Relaxed structures: Pm-3m HoMg(110) on F-43m AlSb(110)

4 cells of HoMg(110) on 3 of AlSb(110), with [001] along [1-1-2]; the film is strained by +0.3% and +0.3% in the plane and −0.1% along its normal. The learned potential PET-MAD placed the film on the substrate, for up to three pairs of terminations. DFT then relaxed up to 6 Å on each side of the interface, with the rest of the substrate held and the rest of the film rigid, and the same atoms of each slab alone.

The strained slab of Pm-3m HoMg(110) alone (20 Ho and 20 Mg atoms), relaxed in r2SCAN+rVV10:
40
Lattice="4.3594 6.1652 0 -8.7189 6.1652 0 0 0 24" pbc="T T F"
Mg -3.27 3.668 6.518
Mg -7.63 6.751 6.518
Mg -1.091 6.751 6.518
Mg -5.45 9.833 6.518
Ho -0.001 3.668 6.875
Ho -4.36 6.751 6.875
Ho 2.179 6.751 6.875
Ho -2.18 9.833 6.875
Ho -2.181 5.21 9.216
Ho -6.54 8.292 9.216
Ho -0.001 8.292 9.216
Ho -4.361 11.375 9.216
Mg -1.091 2.127 9.431
Mg -5.45 5.21 9.431
Mg 1.089 5.21 9.431
Mg -3.271 8.292 9.431
Mg -3.275 3.671 12.002
Ho -0.005 3.671 12.002
Mg -7.634 6.753 12.002
Ho -4.365 6.753 12.002
Mg -1.095 6.753 12.002
Ho 2.175 6.753 12.002
Mg -5.454 9.836 12.002
Ho -2.185 9.836 12.002
Mg -1.089 2.126 14.638
Mg -5.448 5.209 14.638
Mg 1.091 5.209 14.638
Mg -3.269 8.292 14.638
Ho -2.182 5.208 14.73
Ho -6.541 8.29 14.73
Ho -0.002 8.29 14.73
Ho -4.362 11.373 14.73
Ho 0.005 3.664 17.247
Ho -4.355 6.746 17.247
Ho 2.184 6.746 17.247
Ho -2.175 9.829 17.247
Mg -3.261 3.665 17.411
Mg -7.621 6.748 17.411
Mg -1.081 6.748 17.411
Mg -5.441 9.83 17.411
